Relaxed structures from a DFT study of interstitial Fe in GaN (P63mc)

They can include metastable forms, forms that only their symmetry keeps from distorting, and reference structures, such as a clean host or a free molecule. Many lattices were held, and may come from another functional. Learned potentials proposed many of the starting structures, and made any amorphous part.

A supercell with the defect (1 Fe, 78 Ga and 78 N atoms, charge +3, net moment 5 μB), relaxed in HSE06:
157
Lattice="11.1438 -2.7574 5.1846 -1.592 -8.2721 10.3692 6.3679 -5.5148 -10.3692" pbc="T T T"
N 7.957 -6.438 -8.411
Ga 6.372 -7.359 -7.777
N 6.375 -7.358 -5.826
N 9.555 -7.351 -5.815
N 12.738 -7.37 -5.802
N 4.804 -4.616 -5.822
Ga 6.373 -9.193 -5.188
Ga 4.796 -6.463 -5.179
Ga 7.959 -6.436 -5.19
Ga 11.141 -6.438 -5.229
N 12.735 -9.306 -3.279
N 6.374 -9.191 -3.237
N 9.559 -9.186 -3.232
N 15.911 -9.19 -3.226
N 4.78 -6.43 -3.233
N 7.967 -6.43 -3.232
N 11.171 -6.419 -3.205
N 3.183 -3.682 -3.181
N 6.346 -3.672 -3.232
Ga 12.735 -7.53 -2.806
Ga 11.112 -10.154 -2.597
Ga 14.355 -10.156 -2.594
Ga 4.783 -10.105 -2.605
Ga 7.959 -10.108 -2.593
Ga 6.368 -7.361 -2.597
Ga 9.534 -7.364 -2.588
Ga 15.935 -7.366 -2.586
Ga 4.791 -4.612 -2.554
Ga 7.913 -4.601 -2.592
Fe 12.732 -5.515 -1.444
N 4.791 -10.116 -0.655
N 3.183 -7.332 -0.656
N 12.732 -7.294 -0.669
N 11.194 -4.625 -0.669
N 6.366 -12.867 -0.618
N 7.959 -10.12 -0.642
N 11.144 -10.105 -0.646
N 14.327 -10.097 -0.644
N 6.359 -7.356 -0.646
N 9.516 -7.375 -0.639
N 4.784 -4.592 -0.62
N 7.969 -4.601 -0.643
N 3.186 -1.837 -0.621
Ga 3.228 -9.165 -0.068
Ga 7.961 -11.953 0.008
Ga 11.142 -11.958 0.005
Ga 4.775 -11.945 -0.001
Ga 14.324 -11.949 0.001
Ga 6.375 -9.193 -0.008
Ga 9.536 -9.222 0.007
Ga 12.733 -9.233 0.001
Ga 4.777 -6.431 -0.001
Ga 7.925 -6.439 0.006
Ga 3.185 -3.676 0.013
Ga 6.368 -3.668 0.011
Ga 1.592 -0.921 0.012
Ga 11.001 -6.515 0.127
Ga 14.46 -6.516 0.128
N 6.386 -9.185 1.944
N 12.734 -9.177 1.937
N 3.277 -9.137 1.902
N 4.787 -6.424 1.947
N 9.566 -3.681 1.938
N 9.555 -14.706 1.971
N 4.762 -11.944 1.953
N 7.958 -11.949 1.962
N 11.145 -11.947 1.963
N 14.329 -11.942 1.955
N 9.56 -9.191 1.954
N 1.589 -6.444 1.958
N 7.964 -6.438 1.951
N 11.133 -6.438 2.003
N 3.182 -3.676 1.959
N 6.378 -3.675 1.961
Ga 6.362 -12.874 2.577
Ga 9.549 -12.866 2.587
Ga 12.742 -12.865 2.583
Ga 4.825 -10.113 2.585
Ga 7.966 -10.106 2.582
Ga 11.144 -10.11 2.591
Ga 14.332 -10.101 2.58
Ga 6.368 -7.35 2.59
Ga 9.524 -7.371 2.63
Ga 12.73 -7.366 2.629
Ga 3.204 -7.31 2.589
Ga 1.592 -4.591 2.593
Ga 4.776 -4.591 2.58
Ga 7.967 -4.604 2.584
Ga 11.133 -4.59 2.63
Ga 3.181 -1.84 2.591
Ga 6.371 -1.84 2.589
N 6.357 -12.874 4.53
N 4.763 -10.115 4.537
N 7.952 -10.093 4.534
N 3.168 -7.364 4.538
N 6.361 -7.352 4.542
N 1.597 -4.589 4.544
N 4.762 -4.611 4.532
N 7.977 -4.612 4.532
N 14.328 -15.631 4.551
N 9.544 -12.86 4.567
N 12.749 -12.863 4.563
N 11.146 -10.11 4.551
N 9.551 -7.362 4.564
N 12.736 -7.353 4.561
N 11.144 -4.598 4.561
Ga 12.743 -14.712 5.14
Ga 7.922 -11.924 5.119
Ga 11.148 -11.943 5.14
Ga 6.369 -3.732 5.119
Ga 4.797 -11.948 5.189
Ga 3.215 -9.174 5.19
Ga 6.363 -9.18 5.182
Ga 9.548 -9.196 5.189
Ga 12.737 -9.19 5.189
Ga 1.607 -6.404 5.196
Ga 4.773 -6.443 5.181
Ga 7.957 -6.447 5.187
Ga 11.141 -6.438 5.198
Ga 3.186 -3.677 5.179
Ga 9.552 -3.683 5.189
N 7.863 -11.895 7.09
N 3.164 -9.203 7.125
N 6.345 -9.183 7.134
N 9.551 -9.21 7.143
N 4.759 -6.456 7.133
N 7.96 -6.459 7.138
N 1.59 -6.434 7.143
N 11.14 -6.439 7.144
N 12.708 -14.694 7.162
N 11.145 -11.981 7.164
Ga 9.401 -12.781 7.563
Ga 12.887 -12.784 7.565
Ga 1.598 -10.106 7.817
Ga 4.767 -10.109 7.783
Ga 7.933 -10.067 7.775
Ga 11.145 -10.093 7.787
Ga 3.173 -7.362 7.785
Ga 6.357 -7.353 7.779
Ga 9.556 -7.361 7.777
Ga -0.001 -7.319 7.817
N 12.681 -12.899 9.7
N 4.776 -10.109 9.734
N 7.965 -10.113 9.726
N 11.142 -10.07 9.736
N 3.184 -7.356 9.736
N 6.368 -7.351 9.734
N 9.548 -7.342 9.73
Ga 7.925 -11.926 10.373
Ga 3.187 -9.19 10.385
Ga 6.361 -9.186 10.374
Ga 9.534 -9.16 10.379
Ga 11.142 -11.788 10.499
N 6.371 -9.192 12.332
N 9.552 -9.192 12.325
N 11.142 -11.939 12.375
Ga 7.964 -10.109 12.96
